Relaxed structures: P-6m2 MoP(0001) on I-42d CuGaTe2(110)

11 cells of MoP(0001) on 2 of CuGaTe2(110), with [41-50] along [1-10]; the film is strained by +4.4% and −2.0% in the plane and −0.5% along its normal. The learned potential PET-MAD placed the film on the substrate, for up to three pairs of terminations. DFT then relaxed up to 6 Å on each side of the interface, with the rest of the substrate held and the rest of the film rigid, and the same atoms of each slab alone.

The interface (22 Cu, 22 Ga, 44 Mo, 44 P and 44 Te atoms), relaxed in r2SCAN+rVV10:
176
Lattice="4.9109 6.925 0 -9.7651 6.925 0 0 0 48" pbc="T T F"
Te -5.002 6.11 6.72
Te 2.336 6.11 6.72
Te -0.088 2.702 7.002
Te -2.515 9.627 7.002
Cu -5.235 3.822 7.694
Cu 2.103 3.822 7.694
Ga -2.907 7.133 7.664
Ga 4.431 7.133 7.664
Cu -5.907 6.836 9.014
Cu 1.431 6.836 9.014
Ga -1.241 3.525 9.2
Te -6.102 9.444 9.166
Te 1.236 9.444 9.166
Ga -3.668 10.45 9.2
Te -8.438 6.148 9.258
Te -1.1 6.148 9.258
Te -4.848 6.083 11.249
Te 2.49 6.083 11.249
Cu 0 0.014 11.308
Cu -2.427 6.939 11.308
Ga -7.308 10.366 11.313
Ga 0.03 10.366 11.313
Te -0.034 2.576 11.364
Te -2.461 9.501 11.364
Cu -1.214 3.462 13.437
Te -1.235 6.019 13.388
Ga -6.096 6.925 13.437
Ga 1.242 6.925 13.437
Cu -3.641 10.387 13.437
Te -3.662 12.944 13.388
Te -3.634 2.637 13.486
Te -6.061 9.562 13.486
Te 0.035 2.637 15.51
Te -2.392 9.562 15.51
Ga 0 0 15.559
Cu -4.883 3.463 15.559
Cu 2.455 3.463 15.559
Te -4.904 6.019 15.608
Te 2.434 6.02 15.608
Ga -2.427 6.925 15.559
Te -6.117 9.482 17.633
Te 1.221 9.482 17.633
Ga -1.214 3.462 17.681
Te -8.516 6.099 17.73
Te -1.178 6.099 17.73
Cu -6.096 6.925 17.681
Cu 1.242 6.925 17.681
Ga -3.641 10.387 17.681
Cu 0 0 19.804
Ga -4.883 3.463 19.804
Ga 2.455 3.463 19.804
Te -4.847 6.099 19.755
Te 2.491 6.099 19.755
Cu -2.427 6.925 19.804
Te -0.021 2.557 19.853
Te -2.448 9.482 19.853
Cu -1.214 3.462 21.926
Te -1.235 6.019 21.878
Ga -6.096 6.925 21.926
Ga 1.242 6.925 21.926
Cu -3.641 10.387 21.926
Te -3.662 12.944 21.878
Te -3.634 2.637 21.975
Te -6.061 9.562 21.975
Ga -0.103 0.206 23.912
Cu 2.191 3.436 23.863
Te -2.26 9.486 23.9
Cu -4.824 3.53 24.058
Te 2.411 5.982 24.055
Te -4.825 6.062 24.073
Te -0.209 2.74 24.175
Ga -2.299 6.857 24.159
Ga -3.848 10.335 25.73
Cu -6.173 7.056 25.954
Cu 1.247 7.136 25.979
Te -6.323 9.597 25.999
Te -3.6 12.924 25.975
Te -3.552 2.744 26.131
Te -1.079 6.073 26.416
Ga -2.123 3.959 28.242
Te -5.302 6.026 28.201
Te 0.529 1.872 28.273
Cu -2.719 6.501 28.326
Te 2.484 6.753 28.279
Te -3.259 9.446 28.319
Ga 0.191 9.459 28.438
Cu -4.099 12.421 28.425
Ga -6.457 10.571 28.487
Mo -3.88 4.582 30.217
Mo -0.65 3.31 30.288
Mo 1.948 5.126 30.349
Mo -6.884 5.734 30.331
Mo -1.02 6.385 30.292
Mo 4.569 7.065 30.255
Mo -4.222 7.646 30.252
Mo 1.506 8.241 30.342
Mo -7.467 8.937 30.331
Mo -1.537 9.552 30.345
Mo -4.615 10.771 30.313
P -2.605 3.087 31.732
P -2.979 6.227 31.71
P -6.153 7.493 31.743
P 0.471 1.811 31.828
P -5.692 4.334 31.799
P 0.087 4.956 31.805
P 2.745 6.83 31.84
P -0.355 8.09 31.795
P -6.567 10.603 31.804
P -3.925 12.545 31.753
P -3.448 9.349 31.858
Mo -0.716 3.259 33.405
Mo -3.781 4.528 33.38
Mo 1.98 5.127 33.429
Mo -6.92 5.777 33.406
Mo -1.13 6.399 33.403
Mo 4.648 7.024 33.405
Mo -4.234 7.64 33.387
Mo 1.546 8.293 33.417
Mo -7.363 8.911 33.416
Mo -1.559 9.55 33.417
Mo -4.68 10.814 33.407
P 0.505 1.804 34.985
P -2.602 3.063 34.979
P -5.699 4.328 34.977
P 0.078 4.947 34.986
P -3.033 6.209 34.976
P 2.747 6.84 34.991
P -6.141 7.468 34.971
P -0.358 8.088 34.982
P -3.471 9.35 34.98
P -6.575 10.607 34.987
P -3.902 12.502 34.977
Mo -0.699 3.247 36.553
Mo -3.808 4.506 36.553
Mo 1.975 5.136 36.553
Mo -6.918 5.765 36.553
Mo -1.135 6.395 36.553
Mo 4.648 7.024 36.553
Mo -4.244 7.654 36.553
Mo 1.539 8.284 36.553
Mo -7.354 8.913 36.553
Mo -1.571 9.543 36.553
Mo -4.681 10.802 36.553
P 0.501 1.791 38.138
P -2.608 3.05 38.138
P -5.718 4.31 38.138
P 0.065 4.939 38.138
P -3.044 6.198 38.138
P 2.739 6.828 38.138
P -6.154 7.457 38.138
P -0.371 8.087 38.138
P -3.48 9.346 38.138
P -6.59 10.605 38.138
P -3.917 12.494 38.138
Mo -0.698 3.245 39.72
Mo -3.807 4.505 39.72
Mo 1.976 5.134 39.72
Mo -6.917 5.764 39.72
Mo -1.134 6.393 39.72
Mo 4.649 7.023 39.72
Mo -4.243 7.652 39.72
Mo 1.54 8.282 39.72
Mo -7.353 8.911 39.72
Mo -1.57 9.541 39.72
Mo -4.679 10.8 39.72
P 0.509 1.794 41.29
P -2.601 3.053 41.29
P -5.71 4.312 41.29
P 0.073 4.942 41.29
P -3.037 6.201 41.29
P 2.746 6.83 41.29
P -6.146 7.46 41.29
P -0.363 8.089 41.29
P -3.473 9.348 41.29
P -6.583 10.607 41.29
P -3.909 12.496 41.29

The strained slab of P-6m2 MoP(0001) alone (44 Mo and 44 P atoms), relaxed in r2SCAN+rVV10:
88
Lattice="4.9109 6.925 0 -9.7651 6.925 0 0 0 24" pbc="T T F"
Mo -0.698 3.248 6.557
Mo -3.808 4.507 6.557
Mo 1.976 5.137 6.557
Mo -6.917 5.766 6.557
Mo -1.133 6.395 6.557
Mo 4.649 7.024 6.557
Mo -4.244 7.654 6.557
Mo 1.539 8.283 6.557
Mo -7.352 8.913 6.557
Mo -1.569 9.542 6.557
Mo -4.681 10.802 6.557
P 0.532 1.813 7.935
P -2.578 3.072 7.936
P -5.688 4.331 7.936
P 0.096 4.961 7.936
P -3.014 6.22 7.936
P 2.769 6.85 7.936
P -6.124 7.479 7.937
P -0.341 8.109 7.937
P -3.45 9.368 7.935
P -6.56 10.627 7.936
P -3.886 12.515 7.936
Mo -0.676 3.258 9.602
Mo -3.786 4.517 9.602
Mo 1.997 5.146 9.602
Mo -6.896 5.776 9.602
Mo -1.112 6.405 9.602
Mo 4.671 7.035 9.602
Mo -4.222 7.665 9.602
Mo 1.561 8.294 9.602
Mo -7.332 8.924 9.602
Mo -1.549 9.553 9.602
Mo -4.658 10.812 9.602
P 0.53 1.802 11.164
P -2.579 3.062 11.164
P -5.689 4.321 11.164
P 0.094 4.95 11.164
P -3.015 6.209 11.164
P 2.768 6.839 11.164
P -6.125 7.468 11.165
P -0.342 8.098 11.165
P -3.451 9.357 11.164
P -6.561 10.616 11.164
P -3.888 12.505 11.164
Mo -0.678 3.252 12.75
Mo -3.788 4.511 12.75
Mo 1.996 5.141 12.75
Mo -6.897 5.771 12.75
Mo -1.114 6.4 12.75
Mo 4.669 7.03 12.75
Mo -4.224 7.659 12.75
Mo 1.559 8.289 12.75
Mo -7.333 8.918 12.75
Mo -1.55 9.548 12.75
Mo -4.66 10.807 12.75
P 0.522 1.797 14.335
P -2.588 3.056 14.335
P -5.697 4.315 14.335
P 0.086 4.944 14.335
P -3.024 6.203 14.335
P 2.76 6.833 14.335
P -6.133 7.463 14.335
P -0.35 8.092 14.335
P -3.46 9.351 14.335
P -6.569 10.61 14.335
P -3.896 12.499 14.335
Mo -0.677 3.251 15.916
Mo -3.787 4.51 15.916
Mo 1.997 5.139 15.916
Mo -6.896 5.769 15.916
Mo -1.113 6.398 15.916
Mo 4.67 7.028 15.916
Mo -4.223 7.658 15.916
Mo 1.56 8.287 15.916
Mo -7.332 8.917 15.916
Mo -1.549 9.546 15.916
Mo -4.659 10.805 15.916
P 0.53 1.799 17.487
P -2.58 3.058 17.487
P -5.69 4.317 17.487
P 0.093 4.947 17.487
P -3.016 6.206 17.487
P 2.767 6.835 17.487
P -6.126 7.465 17.487
P -0.343 8.095 17.487
P -3.452 9.354 17.487
P -6.562 10.613 17.487
P -3.888 12.501 17.487
